Relaxed structures: Pm-3m RuAl(110) on Fm-3m K2S(110)

3 cells of RuAl(110) on 1 of K2S(110), with [1-11] along [1-10]; the film is strained by +0.9% and +0.9% in the plane and −0.5% along its normal. The learned potential PET-MAD placed the film on the substrate, for up to three pairs of terminations. DFT then relaxed up to 6 Å on each side of the interface, with the rest of the substrate held and the rest of the film rigid, and the same atoms of each slab alone.

The interface (18 Al, 14 K, 18 Ru and 7 S atoms), relaxed in r2SCAN+rVV10:
57
Lattice="5.2082 0 0 0 7.3655 0 0 0 43.2" pbc="T T F"
K 2.602 1.71 7.296
K 2.602 5.657 7.295
S 5.204 7.364 7.464
S 2.598 3.683 9.811
K 5.205 1.86 9.924
K 5.205 5.505 9.928
S 0 0 12.475
K 2.604 1.841 12.475
K 2.604 5.524 12.475
K 0 1.841 15.079
S 2.604 3.683 15.079
K 0 5.524 15.079
S 0 0 17.684
K 2.604 1.841 17.684
K 2.604 5.524 17.684
S 2.635 3.673 20.161
K 0.043 1.842 20.35
K 0.021 5.504 20.347
K 2.705 1.865 22.71
K 2.618 5.476 22.701
S 0.075 7.33 23.31
Ru 4.487 6.103 25.341
Ru 0.969 1.092 25.356
Al 0.139 3.602 25.504
Ru 2.743 3.611 25.553
Al 3.547 1.157 25.669
Al 1.909 6.048 25.683
Al 0.128 7.281 27.514
Al 1.857 2.366 27.591
Ru 4.489 2.381 27.625
Ru 0.979 4.817 27.63
Al 3.613 4.836 27.596
Ru 2.734 7.285 27.659
Ru 0.988 1.13 29.671
Al 3.599 1.159 29.711
Al 0.131 3.599 29.716
Ru 2.735 3.6 29.68
Al 1.872 6.042 29.712
Ru 4.482 6.07 29.673
Al 1.866 2.373 31.779
Ru 4.471 2.372 31.795
Ru 0.999 4.827 31.795
Al 3.602 4.828 31.779
Al 0.13 7.283 31.779
Ru 2.735 7.283 31.795
Ru 1 1.145 33.85
Al 3.603 1.145 33.883
Al 0.131 3.6 33.883
Ru 2.736 3.6 33.85
Al 1.867 6.055 33.883
Ru 4.472 6.055 33.85
Al 1.868 2.375 35.907
Ru 4.474 2.375 35.936
Ru 1.002 4.83 35.936
Al 3.604 4.83 35.907
Al 0.132 7.285 35.907
Ru 2.738 7.285 35.936

The slab of Fm-3m K2S(110) alone (14 K and 7 S atoms), relaxed in r2SCAN+rVV10:
21
Lattice="5.2082 0 0 0 7.3655 0 0 0 28.8" pbc="T T F"
K 2.602 1.71 6.624
K 2.602 5.657 6.622
S 5.204 7.364 6.791
S 2.598 3.683 9.139
K 5.205 1.86 9.251
K 5.205 5.505 9.255
S 0 0 11.803
K 2.604 1.841 11.803
K 2.604 5.524 11.803
K 0 1.841 14.407
S 2.604 3.683 14.407
K 0 5.524 14.407
S 0 0 17.011
K 2.604 1.841 17.011
K 2.604 5.524 17.011
K 0.014 1.871 19.557
K 0.009 5.498 19.552
S 2.616 3.683 19.674
S 0.018 7.365 22.013
K 2.635 1.707 22.178
K 2.622 5.657 22.173

The strained slab of Pm-3m RuAl(110) alone (18 Al and 18 Ru atoms), relaxed in r2SCAN+rVV10:
36
Lattice="5.2082 0 0 0 7.3655 0 0 0 24" pbc="T T F"
Ru 1.016 1.139 6.78
Al 3.62 1.139 6.816
Al 0.148 3.594 6.816
Ru 2.752 3.594 6.78
Al 1.884 6.049 6.816
Ru 4.489 6.049 6.78
Al 1.884 2.366 8.85
Al 3.62 4.822 8.85
Al 0.148 7.277 8.85
Ru 4.488 2.366 8.885
Ru 1.016 4.821 8.885
Ru 2.752 7.277 8.885
Ru 1.016 1.139 10.941
Ru 2.752 3.594 10.941
Ru 4.488 6.049 10.941
Al 3.62 1.139 10.96
Al 0.147 3.594 10.96
Al 1.884 6.049 10.96
Al 1.883 2.366 13.033
Ru 4.488 2.366 13.049
Ru 1.016 4.821 13.049
Al 3.619 4.821 13.033
Al 0.147 7.277 13.033
Ru 2.752 7.276 13.049
Ru 1.016 1.139 15.104
Al 3.62 1.139 15.138
Al 0.147 3.594 15.138
Ru 2.752 3.594 15.104
Al 1.884 6.049 15.138
Ru 4.488 6.049 15.104
Al 1.885 2.369 17.161
Ru 4.491 2.368 17.191
Ru 1.019 4.823 17.191
Al 3.621 4.824 17.161
Al 0.149 7.279 17.161
Ru 2.755 7.279 17.191
